Relaxed structures: amorphous SiO2/HfO2 with an oxide layer of 75% W and 25% Ta

Each slab has the added oxide between SiO2 below and HfO2 above. Learned potentials melted, quenched and relaxed it. DFT then relaxed only its middle, for up to 12 steps.

A slab (Hf24O119Si24Ta2W6), relaxed in r2SCAN:
175
Lattice="10.5 0 0 0 10.5 0 0 0 31" pbc="T T F"
O 3.696 0.195 5.454
O 1.957 2.213 5.492
O 0.95 10.071 5.541
O 6.264 9.827 5.654
O 7.103 7.134 5.827
O 8.821 9.131 5.837
Si 2.177 0.62 5.914
O 6.562 4.452 5.922
O 9.173 5.46 5.918
O 1.336 4.87 6.008
O 0.394 7.495 6.169
Si 5.102 0.3 6.31
O 3.919 3.954 6.266
Si 7.304 8.705 6.282
Si 10.387 9.056 6.325
O 5.554 1.892 6.43
Si 2.313 3.588 6.358
Si 7.601 5.665 6.364
Si 0.138 5.901 6.519
Si 5.445 3.518 6.724
O 2.238 0.575 7.522
O 4.855 10.169 7.795
O 2.057 3.175 7.905
O 6.982 8.707 7.896
O 10.259 9.547 7.868
O 7.612 5.646 7.987
O 0.058 5.784 8.133
O 5.776 3.847 8.314
Si 1.889 1.726 8.59
O 4.657 7.613 8.7
Si 5.565 8.991 8.66
O 0.335 1.472 8.986
Si 6.919 4.729 9.118
O 2.072 7.165 9.155
Si 10.296 10.442 9.196
Si 0.844 6.159 9.483
Si 3.436 7.755 9.769
O 8.834 0.06 9.929
O 2.833 1.463 9.887
O 8.033 3.841 9.868
O 6.152 5.7 10.139
O 1.455 4.838 10.202
O 5.923 9.219 10.23
O 3.272 9.322 10.152
O 0.705 9.657 10.262
O 10.318 6.854 10.553
Si 3.228 0.267 10.913
O 3.93 6.936 11.073
Si 5.111 5.874 11.341
Si 8.54 3.434 11.354
Si 8.537 0.386 11.505
O 10.135 3.533 11.514
O 4.696 0.529 11.563
O 4.37 4.447 11.606
O 8.129 1.923 11.654
Si 1.027 4.32 11.684
Si 5.754 9.78 11.755
Si 0.769 9.814 11.876
O 2.133 0.156 12.129
Si 0.045 6.979 12.165
O 7.278 10.116 12.157
O 9.899 0.042 12.345
O 2.147 3.396 12.368
O 7.819 4.371 12.42
O 0.894 8.331 12.514
O 0.846 5.647 12.614
O 5.957 6.207 12.681
O 5.132 8.853 12.945
O 9.181 7.043 13
W 3.768 3.861 13.299
Si 6.754 4.997 13.447
O 5.611 3.909 13.836
O 3.66 2.232 14.168
O 3.2 5.141 14.238
Si 4.657 8.77 14.516
O 7.545 5.561 14.708
O 3.228 8.063 14.818
Ta 8.875 6.95 14.904
O 4.472 10.351 14.962
O 8.251 8.612 15.134
O 1.808 10.355 15.231
W 3.156 1.032 15.485
O 0.166 7.055 15.523
O 5.777 8.185 15.525
O 1.621 2.539 15.809
Hf 1.645 8.416 15.972
O 10.139 4.475 16.421
O 0.051 9.708 16.846
O 8.276 6.758 16.923
Ta 7.092 8.426 16.931
O 7.563 10.382 16.96
O 3.699 1.378 17.058
O 9.577 1.821 17.097
W 0.532 3.013 17.124
O 2.755 9.217 17.489
W 9.261 0.031 17.696
O 1.357 7.203 17.783
Hf 10.157 5.992 17.863
O 5.774 8.44 18.212
O 8.672 8.738 18.305
O 1.057 4.463 18.403
O 1.365 2.06 18.461
O 8.966 4.286 18.83
W 2.303 8.451 19.064
O 9.63 0.345 19.435
O 9.875 6.703 19.766
O 3.432 7.16 19.803
O 0.771 8.848 19.781
O 7.129 2.187 20.027
O 3.56 4.532 20.013
O 3.456 9.672 19.963
O 3.602 2.023 20.138
Hf 1.912 3.276 20.057
O 7.032 9.863 20.131
O 6.809 4.581 20.198
O 7.041 7.386 20.218
W 8.525 3.475 20.339
Hf 8.709 8.637 20.337
Hf 5.364 8.701 20.267
O 10.262 2.74 20.394
Hf 5.163 3.419 20.556
O 1.484 4.894 21.318
Hf 3.337 5.997 21.528
Hf 3.322 0.635 21.581
Hf 7.005 0.752 21.611
Hf 10.447 0.932 21.584
O 8.804 4.827 21.604
Hf 6.876 6.029 21.624
Hf 0.037 6.216 21.623
O 5.181 10.168 21.736
O 1.527 10.303 21.701
O 8.868 10.127 21.797
O 5.123 7.401 21.921
O 1.753 2.262 21.964
O 5.091 4.894 21.956
O 5.347 2.176 22.086
O 8.566 2.197 22.071
O 1.708 7.298 22.063
O 8.765 7.404 22.068
O 3.436 1.015 23.704
O 6.941 1.016 23.704
O 10.439 1.015 23.705
O 3.444 6.266 23.704
O 6.945 6.266 23.701
O 10.441 6.264 23.703
O 3.444 3.543 23.904
O 6.946 3.544 23.901
O 10.444 3.543 23.902
O 3.443 8.794 23.898
O 6.942 8.793 23.896
O 10.444 8.793 23.898
Hf 1.693 2.431 24.19
Hf 5.196 2.433 24.189
Hf 8.694 2.431 24.19
Hf 1.694 7.682 24.186
Hf 5.193 7.682 24.184
Hf 8.693 7.681 24.183
Hf 3.445 5.017 25.291
Hf 6.946 5.021 25.288
Hf 10.444 5.017 25.29
Hf 3.442 10.269 25.289
Hf 6.942 10.266 25.288
Hf 10.441 10.268 25.288
O 1.69 1.063 25.663
O 5.19 1.064 25.66
O 8.691 1.064 25.665
O 1.693 3.871 25.718
O 5.197 3.873 25.715
O 8.694 3.874 25.715
O 1.694 6.312 25.659
O 5.196 6.314 25.658
O 8.693 6.316 25.661
O 1.692 9.122 25.711
O 5.193 9.122 25.712
O 8.691 9.123 25.708

A slab (Hf24O119Si24Ta2W6), relaxed in r2SCAN:
175
Lattice="10.5 0 0 0 10.5 0 0 0 31" pbc="T T F"
O 8.274 3.358 5.434
O 6.327 1.685 5.516
O 5.627 4.313 5.75
O 10.084 5.055 5.843
O 4.597 10.316 5.876
O 1.891 0.118 5.974
Si 6.782 3.162 6.006
O 0.167 2.249 6.149
Si 9.652 3.538 6.29
O 1.067 7.062 6.296
O 9.02 7.674 6.316
O 9.786 10.264 6.275
Si 5.993 0.391 6.444
O 7.184 9.766 6.378
O 3.271 8.268 6.516
O 3.303 5.57 6.591
Si 3.222 9.884 6.596
Si 0.534 0.724 6.678
Si 10.114 6.482 6.654
Si 8.67 9.215 6.806
Si 4.653 4.762 7.015
Si 2.508 6.942 7.008
O 6.888 3.154 7.634
O 4.352 3.371 7.852
O 9.363 3.619 7.873
O 5.704 0.952 7.967
O 5.41 5.811 7.981
O 3.261 10.345 8.148
O 9.987 6.098 8.246
O 0.81 0.624 8.307
Si 5.638 2.513 8.441
O 8.748 9.251 8.428
O 2.224 7.022 8.6
Si 9.175 4.836 8.912
O 6.569 7.898 8.926
Si 2.168 0.381 9.197
O 7.698 5.417 9.176
Si 6.348 6.304 9.181
Si 7.642 9.113 9.65
O 2.765 1.613 9.948
O 5.961 2.412 10.015
O 10.029 4.232 10.196
Si 1.874 6.877 10.156
O 1.325 9.878 10.256
O 6.581 10.259 10.267
O 1.887 5.293 10.445
O 0.445 7.514 10.592
O 5.744 6.101 10.657
O 8.888 9.085 10.773
Si 5.941 1.12 11.03
Si 0.047 9.052 10.961
Si 0.883 4.259 11.139
O 3.003 7.537 11.118
Si 2.844 1.711 11.577
O 4.435 1.268 11.684
O 1.898 3.065 11.674
Si 5.995 6.239 12.242
O 6.862 1.359 12.344
O 0.259 4.8 12.543
O 2.159 0.681 12.599
O 0.228 9.43 12.556
Si 3.215 7.303 12.712
O 6.958 7.454 12.707
O 6.606 4.824 12.797
O 4.554 6.459 12.912
O 9.734 2.342 13.112
O 2.034 6.468 13.403
O 3.147 8.833 13.376
W 1.603 9.786 13.808
Si 6.816 0.756 13.853
O 7.798 9.922 13.893
W 10.299 3.715 13.96
O 5.41 0.277 14.422
O 4.931 3.266 14.356
W 6.539 3.863 14.398
W 7.166 8.251 14.494
O 8.672 4.264 14.628
O 5.415 8.098 14.738
O 7.34 2.038 14.791
O 1.025 8.319 14.823
O 1.138 2.976 14.889
Si 1.434 6.697 14.918
O 8.348 7.022 14.983
O 1.735 0.386 15.168
O 0.193 5.716 15.184
O 6.501 5 15.689
O 2.712 6.581 15.896
Hf 5.083 9.783 16.16
O 7.037 8.804 16.323
O 8.973 0.204 16.507
Hf 8.847 5.644 16.495
Hf 2.177 2.224 16.609
O 4.022 1.015 16.767
Hf 8.122 1.893 16.891
O 3.528 8.841 16.926
O 9.152 3.619 17.013
O 1.755 4.125 17.039
O 6.345 0.386 17.314
Si 3.231 7.287 17.28
O 6.336 2.873 17.395
O 9.738 8.143 17.488
O 0.676 1.973 17.765
O 7.466 6.337 17.806
O 4.643 6.727 17.838
Hf 8.192 9.601 17.942
O 10.224 5.717 17.961
W 5.061 1.845 18.212
O 3.55 2.771 18.257
Ta 0.381 3.895 18.273
O 1.901 7.103 18.253
O 8.252 1.184 18.783
W 0.27 7.74 18.964
Ta 6.167 6.834 19.108
O 6.397 8.687 19.334
O 5.253 0.743 19.643
O 1.317 9.089 19.586
O 9.259 9.151 19.635
O 1.517 3.948 19.724
O 5.837 3.254 19.833
O 9.177 3.783 19.773
Hf 7.633 2.51 20.216
O 4.813 6.165 20.339
O 10.236 6.673 20.344
O 7.3 5.938 20.512
O 2.768 1.242 20.736
O 0.26 1.026 21.28
Hf 1.921 2.891 21.316
Hf 5.493 4.661 21.319
Hf 9.147 5.116 21.299
Hf 5.795 9.972 21.261
Hf 1.967 10.063 21.301
O 7.43 0.919 21.358
Hf 9.252 10.217 21.403
O 3.898 9.286 21.717
O 3.76 3.706 21.83
O 7.446 3.799 21.847
O 0.173 3.863 21.929
O 0.268 9.002 21.94
O 7.345 8.957 21.873
O 2.058 5.027 23.489
O 5.559 5.031 23.49
O 9.05 5.032 23.491
O 2.057 10.276 23.484
O 5.558 10.28 23.486
O 9.049 10.28 23.485
O 2.061 2.501 23.68
O 5.562 2.503 23.686
O 9.06 2.504 23.683
O 2.06 7.75 23.682
O 5.56 7.752 23.686
O 9.059 7.753 23.684
Hf 0.311 3.616 23.972
Hf 3.811 3.616 23.971
Hf 7.31 3.621 23.974
Hf 0.31 8.864 23.968
Hf 3.812 8.865 23.969
Hf 7.309 8.87 23.971
Hf 2.061 1.029 25.067
Hf 5.561 1.03 25.071
Hf 9.059 1.031 25.07
Hf 2.06 6.279 25.072
Hf 5.561 6.28 25.075
Hf 9.059 6.282 25.075
O 0.309 4.986 25.443
O 3.81 4.985 25.445
O 0.308 10.235 25.437
O 3.809 10.234 25.44
O 7.308 10.236 25.447
O 0.312 2.176 25.496
O 3.81 2.175 25.497
O 7.311 2.178 25.498
O 7.308 4.987 25.453
O 0.311 7.427 25.497
O 3.809 7.427 25.499
O 7.311 7.429 25.5

A slab (Hf24O119Si24Ta2W6), relaxed in r2SCAN:
175
Lattice="10.5 0 0 0 10.5 0 0 0 31" pbc="T T F"
O 10.432 10.447 5.216
O 2.629 0.649 5.317
O 0.204 5.222 5.314
O 7.85 9.579 5.339
O 2.8 4.302 5.433
O 0.784 2.546 5.494
O 5.471 4.987 5.545
O 8.093 5.905 5.505
O 6.049 7.687 5.698
O 9.876 7.841 5.667
O 5.212 10.276 5.713
Si 1.084 0.961 5.797
Si 1.238 4.073 5.895
Si 9.383 9.387 5.909
O 4.524 2.376 6.029
Si 6.55 6.152 6.012
Si 9.622 6.257 6.014
Si 4.257 4.004 6.129
Si 6.425 9.243 6.097
Si 4.026 0.804 6.185
O 1.032 0.646 7.385
O 1.184 4.244 7.507
O 9.28 9.691 7.514
O 6.723 6.075 7.606
O 9.85 6.064 7.633
O 3.598 0.367 7.718
O 4.113 4.438 7.686
O 6.734 9.429 7.699
Si 2.177 0.593 8.507
Si 0.467 5.274 8.527
Si 8.024 10.09 8.463
O 7.815 1.216 8.553
O 5.628 2.714 8.832
Si 4.869 4.085 9.063
Si 6.492 6.412 9.111
O 2.24 2.122 9.173
O 1.757 5.992 9.285
O 5.257 7.478 9.322
Si 6.927 2.095 9.578
O 9.975 4.827 9.709
O 5.947 5.061 9.763
O 7.895 6.856 9.759
O 7.986 9.411 9.944
O 1.816 10.205 9.874
O 7.898 3.268 10.062
O 3.715 4.122 10.146
O 10.407 2.412 10.268
Si 1.501 2.682 10.529
Si 2.668 5.311 10.475
Si 9.376 3.615 10.562
O 6.38 1.215 10.811
Si 7.772 8.04 10.849
Si 4.828 7.591 10.891
O 1.63 4.218 11.146
O 3.603 6.493 11.171
O 4.312 9.031 11.335
Si 1.524 0.09 11.487
O 6.34 7.639 11.597
O 1.859 1.655 11.698
O 0.011 10.182 11.935
O 8.95 8.069 11.954
O 9.286 3.894 12.136
Si 6.684 0.922 12.372
O 7.827 10.291 12.522
O 2.503 10.014 12.631
Si 9.235 9.507 12.663
Si 4.084 9.742 12.776
O 5.249 0.382 12.978
O 7.365 2.238 13.006
Si 8.367 3.465 13.394
O 7.412 4.713 13.768
O 1.553 3.388 14.045
O 4.095 8.784 14.096
O 9.403 9.307 14.267
O 2.691 6.056 14.503
O 4.32 3.812 14.646
O 9.369 3.143 14.661
O 0.496 1.029 14.994
O 5.194 6.395 15.04
W 2.65 4.322 15.078
Hf 6.165 4.635 15.222
Ta 3.793 7.525 15.422
O 6.722 2.635 15.536
W 0.381 2.593 15.66
O 0.822 4.724 16.093
W 9.141 9.527 16.105
O 7.942 0.364 16.181
O 2.278 2.72 16.377
O 8.246 8.067 16.465
O 0.434 9.385 16.48
O 7.212 5.476 16.669
O 2.306 7.453 16.671
O 4.772 8.278 16.943
W 6.469 1.666 17.028
O 3.326 4.903 16.959
O 5.307 0.326 17.13
O 10.188 2.228 17.286
O 5.133 2.915 17.519
Hf 1.5 5.847 17.634
O 10.269 6.956 17.655
Ta 8.474 6.287 17.795
W 3.383 3.271 18.216
O 9.366 9.895 18.184
O 7.647 1.868 18.359
Hf 0.989 8.919 18.397
O 8.962 4.705 18.599
W 4.933 9.139 18.565
O 3.006 9.508 18.695
O 6.716 9.464 18.705
O 3.01 1.649 18.766
O 1.717 4.129 18.875
Hf 9.697 1.338 19.107
O 1.835 7.151 19.224
O 7.756 7.148 19.282
O 0.907 0.255 19.486
O 4.981 7.713 19.621
O 4.064 3.887 19.722
Hf 8.397 9.07 19.835
O 6.561 4.914 20.031
O 4.836 10.445 20.104
O 10.258 8.359 20.153
O 10.005 2.848 20.392
Hf 2.762 0.307 20.507
O 8.446 0.486 20.465
Hf 8.483 4.326 20.515
O 10.344 5.415 20.877
Hf 1.226 3.857 20.994
O 7.181 2.672 21.077
Hf 6.239 6.755 21.05
Hf 1.102 7.118 21.073
Hf 6.391 0.79 21.275
Hf 5.39 3.8 21.353
O 2.166 2.042 21.458
O 2.287 5.511 21.501
O 2.277 9.047 21.485
O 7.193 9.049 21.492
O 4.785 1.885 21.674
O 4.859 5.681 21.756
O 7.982 5.819 21.824
O 1.095 3.832 23.133
O 6.294 7.381 23.075
O 6.313 3.96 23.216
O 1.045 7.255 23.198
O 1.146 0.244 23.334
O 6.399 0.367 23.347
O 3.665 3.871 23.349
O 3.588 7.332 23.29
O 3.605 0.214 23.436
Hf 2.765 2.078 23.577
O 8.86 3.571 23.639
Hf 2.558 5.533 23.596
Hf 7.591 9.027 23.583
Hf 2.476 9.029 23.66
Hf 7.801 5.397 23.767
O 8.836 7.423 23.81
O 8.91 10.439 24.235
Hf 7.712 1.876 24.725
Hf 5.075 7.306 24.704
Hf 10.439 3.757 24.823
Hf 5.194 4.006 24.858
Hf 10.497 7.098 24.861
Hf 5.127 0.119 24.957
Hf 0.172 0.419 24.956
O 4.351 2.083 25.028
O 1.435 2.082 25.103
O 6.423 5.835 25.141
O 1.245 5.509 25.165
O 3.931 5.623 25.194
O 6.37 8.842 25.153
O 9.305 5.449 25.284
O 0.843 8.994 25.309
O 3.82 8.966 25.266
O 6.883 3.362 25.645
O 9.522 2.029 25.665
O 6.652 0.809 25.965

A slab (Hf24O119Si24Ta2W6), relaxed in r2SCAN:
175
Lattice="10.5 0 0 0 10.5 0 0 0 31" pbc="T T F"
O 8.019 7.15 5.442
O 6.321 9.27 5.547
O 5.318 6.712 5.694
O 4.869 4.063 5.835
O 8.17 0.663 5.897
Si 6.573 7.713 6.02
O 5.598 1.404 6.069
O 0.346 6.641 6.089
O 3.066 2.214 6.247
Si 6.651 0.181 6.334
O 2.818 5.676 6.34
Si 4.449 5.534 6.434
O 0.367 1.914 6.485
Si 9.285 6.987 6.48
Si 4.62 2.615 6.567
O 8.524 3.012 6.666
Si 9.27 1.555 6.762
O 1.88 10.378 6.812
Si 1.857 1.486 7.044
Si 1.638 6.504 7.091
O 9.398 8.479 7.133
O 8.886 5.684 7.363
O 2.342 7.92 7.411
O 6.735 7.722 7.64
Si 8.494 4.187 7.779
O 6.513 10.289 7.932
O 4.791 5.529 8.03
Si 1.972 9.331 8.046
O 9.37 0.597 8.085
O 4.869 2.918 8.168
Si 9.541 9.507 8.389
O 7.057 4.287 8.479
O 2.27 1.735 8.632
O 1.124 5.967 8.557
Si 6.81 8.898 8.75
O 9.59 3.572 8.807
Si 5.484 4.293 8.824
O 0.569 9.319 8.882
O 3.149 9.835 9.038
O 8.332 9.053 9.369
Si 2.849 0.781 9.816
O 5.865 8.604 10.001
Si 1.151 5.656 10.146
Si 9.621 3.477 10.396
O 4.005 1.674 10.523
O 5.57 4.513 10.462
O 0.51 4.251 10.712
O 2.639 5.82 10.686
O 8.242 4.185 10.88
O 0.154 6.761 10.874
O 1.828 0.411 11.009
O 9.543 1.967 10.982
Si 6.75 3.897 11.446
O 6.394 2.308 11.483
Si 5.483 8.835 11.562
Si 5.029 1.465 11.767
O 5.186 10.389 11.796
O 4.299 7.852 11.95
O 1.063 8.742 12.381
Si 1.395 10.307 12.432
Si 9.313 1.517 12.532
Hf 3.369 6.211 12.477
O 9.114 8.396 12.627
O 6.685 8.585 12.601
W 10.477 7.145 12.688
O 8.169 0.381 12.787
O 3.782 4.325 12.853
O 0.208 0.821 12.973
O 6.951 4.481 12.976
O 9.393 5.623 12.963
O 1.544 6.312 13.179
O 4.535 1.91 13.252
Si 7.945 9.328 13.251
O 9.042 2.893 13.357
Si 8.483 4.42 13.639
O 2.47 10.497 13.627
Si 3.724 3.138 13.903
O 2.244 2.639 14.379
O 4.048 6.479 14.607
O 10.381 7.47 14.678
O 7.878 9.173 14.856
Ta 1.832 0.951 15.183
O 8.607 4.671 15.21
O 4.344 3.698 15.344
O 0.324 10.211 15.292
W 4.043 5.411 16.019
Ta 0.06 8.582 16.107
O 3.235 0.399 16.19
O 7.689 6.941 16.371
O 5.38 8.846 16.41
W 7.196 8.629 16.615
O 7.308 0.41 16.735
O 0.921 1.705 16.8
O 2.511 5.707 16.933
O 1.807 8.588 16.908
O 5.348 5.806 17.038
Hf 8.881 5.142 17.116
O 9.112 9.084 17.251
O 7.693 3.377 17.379
O 10.254 6.799 17.42
Hf 3.775 9.431 17.478
O 10.449 3.932 17.757
W 7.819 1.659 17.884
Hf 1.589 6.962 18.354
O 7.039 8.429 18.395
W 0.842 2.478 18.487
O 2.584 2.873 18.616
O 9.434 1.431 18.704
O 3.447 7.815 18.731
O 4.174 0.152 18.899
O 8.429 5.771 19.039
Hf 8.97 7.94 19.188
O 6.823 1.365 19.272
O 1.462 0.765 19.524
O 0.412 8.413 19.561
O 1.708 5.769 19.835
O 4.575 5.271 19.905
Hf 3.382 1.521 20.121
O 0.444 3.129 20.231
O 8.365 9.706 20.153
O 5.172 2.708 20.66
O 8.22 3.193 20.74
Hf 3.857 7.266 20.653
Hf 8.357 1.237 20.903
Hf 8.23 5.122 20.997
O 8.298 7.328 21.003
O 5.529 8.142 21.04
Hf 1.196 9.862 21.105
Hf 1.296 4.537 21.317
O 2.442 8.348 21.322
O 2.958 3.267 21.363
W 4.66 4.261 21.352
Hf 7.215 8.912 21.597
O 2.809 0.486 21.704
O 6.777 0.431 21.826
O 10.034 0.469 21.793
O 6.319 5.228 21.81
O 10.027 5.422 21.81
O 3.183 5.651 21.895
O 1.211 4.344 23.468
O 4.706 4.346 23.471
O 8.216 4.348 23.47
O 1.206 9.595 23.463
O 4.716 9.597 23.464
O 8.21 9.598 23.463
O 1.215 1.624 23.651
O 4.709 1.624 23.656
O 8.212 1.623 23.657
O 1.212 6.87 23.661
O 4.711 6.872 23.659
O 8.209 6.873 23.659
Hf 2.961 0.506 23.942
Hf 6.46 0.507 23.945
Hf 9.963 0.504 23.943
Hf 2.961 5.753 23.953
Hf 6.46 5.756 23.95
Hf 9.96 5.754 23.953
Hf 1.213 3.088 25.049
Hf 8.214 3.089 25.05
Hf 1.211 8.339 25.048
Hf 4.712 8.341 25.047
Hf 8.211 8.344 25.048
Hf 4.71 3.089 25.052
O 2.957 4.38 25.427
O 6.461 4.383 25.421
O 9.965 4.382 25.427
O 2.958 9.63 25.41
O 6.463 9.636 25.419
O 9.96 9.634 25.418
O 2.961 1.936 25.477
O 6.46 1.942 25.473
O 9.964 1.939 25.47
O 2.963 7.19 25.479
O 6.459 7.193 25.477
O 9.959 7.192 25.476

A slab (Hf24O119Si24Ta2W6), relaxed in r2SCAN:
175
Lattice="10.5 0 0 0 10.5 0 0 0 31" pbc="T T F"
O 5.676 0.878 5.384
O 5.989 3.707 5.516
O 4.788 8.552 5.6
O 7.83 5.786 5.792
O 5.156 6.067 6.146
O -0.001 6.681 6.239
Si 5.198 10.013 6.203
Si 5.959 2.256 6.266
Si 6.423 5.077 6.292
O 2.629 6.923 6.278
Si 4.192 7.309 6.506
Si 8.938 6.659 6.646
O 8.448 8.192 6.639
O 2.158 2.069 6.66
O 1.403 4.589 6.655
O 8.978 0.225 6.874
O 7.445 2.252 6.889
O 3.774 10.405 6.872
Si 1.363 6.176 6.979
O 10.113 2.678 7.182
O 6.44 9.789 7.224
Si 1.163 3.161 7.342
O 4.737 2.256 7.366
Si 8.029 9.513 7.432
Si 3.377 1.341 7.456
Si 8.837 1.728 7.487
O 6.666 4.734 7.886
O 4.245 7.67 8.104
O 8.926 6.031 8.157
O 1.363 6.406 8.607
O 6.693 7.176 8.727
Si 7.486 5.762 8.84
O 1.645 3.34 8.898
O 2.813 1.052 8.953
O 8.263 9.516 9.042
O 8.643 1.626 9.094
Si 5.213 7.354 9.344
Si 2.236 2.254 9.924
Si 8.749 0.254 9.966
Si 1.487 6.913 10.118
O 5.096 8.725 10.234
O 7.61 5.076 10.319
O 2.501 8.193 10.257
O 4.795 6.172 10.391
O 10.213 10.195 10.453
O 0.112 7.546 10.719
O 1.019 1.829 10.892
O 3.21 3.168 10.858
O 1.932 5.622 10.954
Si 3.746 8.751 11.127
O 7.861 0.678 11.234
O 9.723 3.841 11.202
Si 10.341 8.949 11.471
Si 8.272 4.402 11.673
O 3.527 10.231 11.748
Si 2.546 4.365 11.78
Si 0.23 2.795 11.94
Si 4.618 6.241 12.049
O 8.946 8.887 12.245
O 7.565 3.034 12.365
O 3.94 7.699 12.362
Si 8.202 1.516 12.583
O 3.742 5.017 12.62
O 1.346 3.725 12.657
O 0.915 9.193 12.722
O 9.803 1.802 12.832
O 8.426 5.582 12.795
O 6.01 6.108 12.756
W 3.543 0.216 13.569
O 7.859 0.345 13.713
O 2.575 1.601 13.747
Si 7.289 6.379 13.687
Si 8.318 9.269 13.694
O 7.333 8.015 13.844
O 5.106 0.63 14.095
O 1.077 7.051 14.555
W 0.996 8.73 14.558
O 2.793 9.372 14.662
O 9.616 9.121 14.758
O 7.204 5.788 15.15
O 4.45 6.083 15.959
O 7.556 9.036 16.308
O 2.387 4.244 16.443
O 0.945 9.264 16.401
O 6.697 3.354 16.645
Hf 6.365 5.461 16.911
O 4.494 8.976 16.933
O 1.226 1.385 17.21
W 3.319 5.451 17.201
Hf 9.37 9.014 17.207
O 6.504 0.62 17.293
O 8.928 1.596 17.292
O 2.275 7.094 17.388
Hf 2.691 9.223 17.576
Ta 6.246 9.074 17.683
O 9.973 7.277 17.778
W 7.101 2.18 17.878
O 8.006 5.457 17.974
O 6.201 7.209 18.043
O 4.75 4.723 18.072
O 3.382 0.505 18.321
W 10.459 1.639 18.317
O 8.011 8.863 18.738
O 10.234 10.208 18.737
O 0.166 3.37 18.775
O 5.642 2.356 19.044
Hf 0.969 6.772 19.105
O 2.389 5.293 19.195
O 8.048 2.907 19.369
Hf 8.064 6.786 19.389
O 2.234 8.483 19.412
O 5.554 9.977 19.427
W 3.992 1.161 19.931
O 9.951 5.535 20.122
O 3.212 2.726 20.215
O 6.596 5.104 20.219
O 9.903 8.014 20.204
O 10.461 1.505 20.389
O 7.881 0.508 20.551
O 6.508 7.91 20.601
Hf 9.959 3.545 20.716
O 2.997 0.033 20.841
Hf 6.52 3.116 20.846
Hf 9.723 10.079 20.828
Hf 2.907 4.856 21.112
Ta 6.479 9.811 21.159
O 5.43 1.246 21.258
O 1.541 6.618 21.257
O 4.038 6.644 21.255
Hf 2.86 8.431 21.348
Hf 6.026 6.248 21.67
O 8.16 6.447 21.694
O 1.136 3.96 21.796
O 4.838 4.156 21.833
O 8.241 3.503 21.863
Hf 10.026 6.915 21.871
O 0.938 9.054 21.934
O 4.736 9.112 21.97
O 8.267 9.127 21.977
O 2.927 0.024 23.535
O 6.427 0.028 23.536
O 9.92 0.029 23.536
O 2.928 5.274 23.534
O 6.426 5.277 23.534
O 9.919 5.278 23.535
O 2.932 2.748 23.726
O 6.432 2.751 23.732
O 9.931 2.752 23.732
O 2.933 7.999 23.728
O 6.433 8.001 23.732
O 9.93 8.003 23.732
Hf 1.182 3.865 24.018
Hf 4.682 3.866 24.019
Hf 8.18 3.868 24.021
Hf 1.182 9.115 24.019
Hf 4.683 9.115 24.02
Hf 8.181 9.118 24.023
Hf 2.932 1.279 25.119
Hf 6.432 1.28 25.122
Hf 9.931 1.282 25.121
Hf 2.932 6.528 25.117
Hf 6.432 6.528 25.12
Hf 9.931 6.531 25.12
O 1.184 2.427 25.545
O 4.68 2.427 25.546
O 8.183 2.43 25.547
O 1.178 5.236 25.487
O 4.681 5.235 25.49
O 8.177 5.238 25.494
O 1.184 7.676 25.544
O 4.681 7.677 25.546
O 8.183 7.68 25.548
O 1.178 10.486 25.489
O 4.682 10.486 25.491
O 8.177 10.489 25.496
